Relaxed point defects in BaSiAg2Se4 (P3121)

Each is one defect in a periodic cell, named by the atoms that it adds and removes. Nearby atoms may have rearranged, and its site needn't be the most stable one. Unless it was free, the lattice is the bulk crystal's, which may come from another functional.

One interstitial H atom (Ag18Ba9HSe36Si9, charge +1), relaxed in r2SCAN+rVV10:
73
Lattice="10.016 5.7827 0 0 11.5655 0 0 0 16.6095" pbc="T T T"
Se 1.797 8.543 0.916
Se 8.491 8.548 0.878
Se 5.098 14.337 0.933
Ag 5.395 5.203 1.622
Ag 2.044 10.987 1.632
Ag 8.747 10.993 1.556
Se 8.057 5.398 2.622
Se 4.749 11.124 2.57
Se 1.343 5.338 2.729
Si 9.092 7.424 2.749
Si 2.341 7.394 2.789
Si 5.721 13.167 2.784
Se 7.99 13.022 2.876
Se 1.338 1.471 2.961
Se 4.61 7.199 2.964
Ag 3.178 3.778 3.398
Ag 9.42 15.257 3.89
Ag 6.015 9.42 3.951
Se 1.633 8.49 4.642
Se 8.365 8.595 4.56
Se 5.015 14.201 4.683
H 2.06 3.643 5.463
Ba 6.397 5.803 5.535
Ba 3.106 11.414 5.474
Ba 9.545 11.677 5.517
Se 8.339 14.722 6.422
Se 5.05 8.81 6.456
Se 1.748 2.795 6.672
Ag 9.242 8.026 6.988
Ag 2.758 7.914 7.12
Ag 6.224 13.628 7.245
Se 1.335 10.141 8.15
Se 4.686 4.345 8.154
Se 7.986 10.167 8.171
Si 5.72 9.934 8.316
Si 9.085 15.767 8.302
Si 2.456 4.208 8.424
Se 1.37 6.181 8.357
Se 4.741 11.987 8.435
Se 8.128 6.26 8.466
Ag 5.511 6.331 9.516
Ag 2.117 12.118 9.545
Ag 8.756 12.168 9.523
Se 1.809 3.005 10.208
Se 5.122 8.773 10.167
Se 8.484 14.61 10.16
Ba 1.796 8.424 11.064
Ba 8.452 8.444 11.09
Ba 5.157 14.195 11.095
Se 6.519 5.718 12.012
Se 3.184 11.505 12.005
Se 9.833 11.517 11.986
Ag 1.742 4.234 12.742
Ag 5.128 9.971 12.657
Ag 8.464 15.763 12.681
Se 0.533 1.843 13.643
Se 3.889 7.633 13.654
Se 7.214 13.427 13.686
Si 5.185 5.77 13.846
Si 1.853 11.557 13.842
Si 8.524 11.569 13.843
Se 3.921 3.883 13.986
Se 0.6 9.664 13.98
Se 7.262 9.684 13.999
Ag 1.778 7.309 15.007
Ag 8.423 7.298 14.988
Ag 5.089 13.082 15.024
Se 6.441 5.871 15.734
Se 3.098 11.657 15.735
Se 9.804 11.674 15.712
Ba 1.731 3.132 16.558
Ba 5.108 8.907 16.587
Ba 8.46 14.738 16.58

One interstitial H atom (Ag18Ba9HSe36Si9, charge -1), loosely relaxed in r2SCAN+rVV10:
73
Lattice="10.016 5.7827 0 0 11.5655 0 0 0 16.6095" pbc="T T T"
Ba 1.807 3.136 0.006
Ba 5.166 8.953 0.004
Ba 8.472 14.68 0.005
H 9.721 16.85 0.028
Se 1.927 8.642 0.925
Se 8.477 8.558 0.917
Ag 1.206 11.218 0.95
Se 5.165 14.358 0.902
Ag 5.481 5.279 1.454
Ag 8.799 10.998 1.6
Se 1.408 5.395 2.614
Se 4.613 11.2 2.607
Se 7.971 5.425 2.78
Si 2.426 7.439 2.76
Si 9.05 7.437 2.812
Si 5.692 13.181 2.777
Se 1.291 1.327 2.933
Se 4.677 7.179 2.966
Se 7.963 12.975 2.962
Ag 6.042 9.492 3.838
Ag 9.429 15.211 3.837
Ag 2.665 3.58 3.877
Se 1.684 8.533 4.609
Se 8.333 8.599 4.625
Se 4.993 14.327 4.61
Ba 3.043 11.592 5.531
Ba 9.738 11.604 5.534
Ba 6.352 5.839 5.601
Se 1.681 3.089 6.439
Se 5.027 8.913 6.429
Se 8.369 14.682 6.422
Ag 2.772 7.923 7.101
Ag 9.41 7.924 7.079
Ag 6.111 13.701 7.081
Se 1.326 10.146 8.144
Se 4.663 4.347 8.182
Se 8.016 10.149 8.17
Si 2.395 4.162 8.309
Si 5.748 9.971 8.307
Si 9.074 15.731 8.306
Se 1.429 6.224 8.437
Se 8.12 6.232 8.473
Se 4.778 12.028 8.451
Ag 5.469 6.36 9.513
Ag 2.146 12.115 9.528
Ag 8.807 12.139 9.539
Se 1.811 3.003 10.172
Se 5.183 8.812 10.177
Se 8.508 14.59 10.183
Ba 1.867 8.427 11.017
Ba 8.506 8.436 11.085
Ba 5.169 14.241 11.085
Se 6.541 5.735 12.002
Se 3.266 11.527 11.984
Se 9.904 11.497 12.008
Ag 1.761 4.104 12.736
Ag 5.196 10.001 12.756
Ag 8.465 15.79 12.752
Se 0.494 1.79 13.687
Se 3.879 7.651 13.651
Se 7.255 13.398 13.653
Se 0.705 9.628 13.839
Si 8.56 11.529 13.839
Si 1.911 11.567 13.806
Si 5.225 5.827 13.852
Se 3.961 3.926 14
Se 7.379 9.606 13.999
Ag 5.121 13.132 15.008
Ag 1.823 7.37 15.141
Se 6.526 5.999 15.682
Ag 9.128 6.63 15.67
Se 3.174 11.629 15.697
Se 9.844 11.655 15.716

One interstitial H atom (Ag18Ba9HSe36Si9, atomic moments summing to 0.7 μB), loosely relaxed in r2SCAN+rVV10:
73
Lattice="10.016 5.7827 0 0 11.5655 0 0 0 16.6095" pbc="T T T"
Ba 1.817 3.15 0.003
Ba 5.169 8.962 0.002
Ba 8.453 14.657 0.004
H 9.724 16.862 0.026
Se 8.505 8.528 0.916
Se 1.917 8.61 0.912
Se 5.168 14.326 0.902
Ag 1.216 11.191 0.988
Ag 5.445 5.238 1.481
Ag 8.778 10.975 1.589
Se 1.397 5.384 2.609
Se 4.616 11.184 2.594
Se 7.969 5.411 2.767
Si 2.427 7.424 2.764
Si 9.057 7.422 2.833
Si 5.706 13.156 2.786
Se 1.301 1.341 2.925
Se 4.682 7.177 2.957
Se 7.979 12.964 2.951
Ag 6.06 9.494 3.83
Ag 9.441 15.212 3.832
Ag 2.717 3.605 3.862
Se 1.69 8.521 4.613
Se 8.337 8.599 4.639
Se 5.019 14.313 4.616
Ba 3.048 11.592 5.534
Ba 9.738 11.605 5.54
Ba 6.359 5.84 5.592
Se 1.7 3.107 6.428
Se 5.042 8.924 6.42
Se 8.384 14.693 6.421
Ag 2.8 7.922 7.112
Ag 9.45 7.927 7.102
Ag 6.146 13.698 7.11
Se 4.672 4.354 8.178
Se 1.338 10.149 8.154
Se 8.021 10.154 8.168
Si 2.402 4.175 8.309
Si 5.753 9.977 8.308
Si 9.085 15.747 8.308
Se 1.434 6.236 8.441
Se 8.119 6.244 8.466
Se 4.78 12.034 8.455
Ag 5.457 6.384 9.498
Ag 2.126 12.151 9.509
Ag 8.791 12.169 9.509
Se 1.816 3.029 10.183
Se 5.185 8.827 10.186
Se 8.509 14.609 10.188
Ba 1.863 8.435 11.027
Ba 8.502 8.441 11.085
Ba 5.168 14.241 11.08
Se 6.527 5.733 11.997
Se 3.266 11.526 11.97
Se 9.885 11.515 12.002
Ag 1.761 4.166 12.749
Ag 5.192 10.012 12.766
Ag 8.453 15.796 12.768
Se 0.508 1.806 13.69
Se 3.869 7.655 13.656
Se 7.237 13.403 13.664
Si 5.212 5.824 13.848
Si 8.534 11.529 13.829
Si 1.896 11.564 13.782
Se 0.691 9.619 13.855
Se 3.96 3.913 14.003
Se 7.368 9.6 14.016
Ag 5.116 13.104 15.027
Ag 1.803 7.32 15.114
Ag 9.091 6.624 15.616
Se 6.497 5.98 15.696
Se 3.139 11.637 15.693
Se 9.811 11.644 15.719
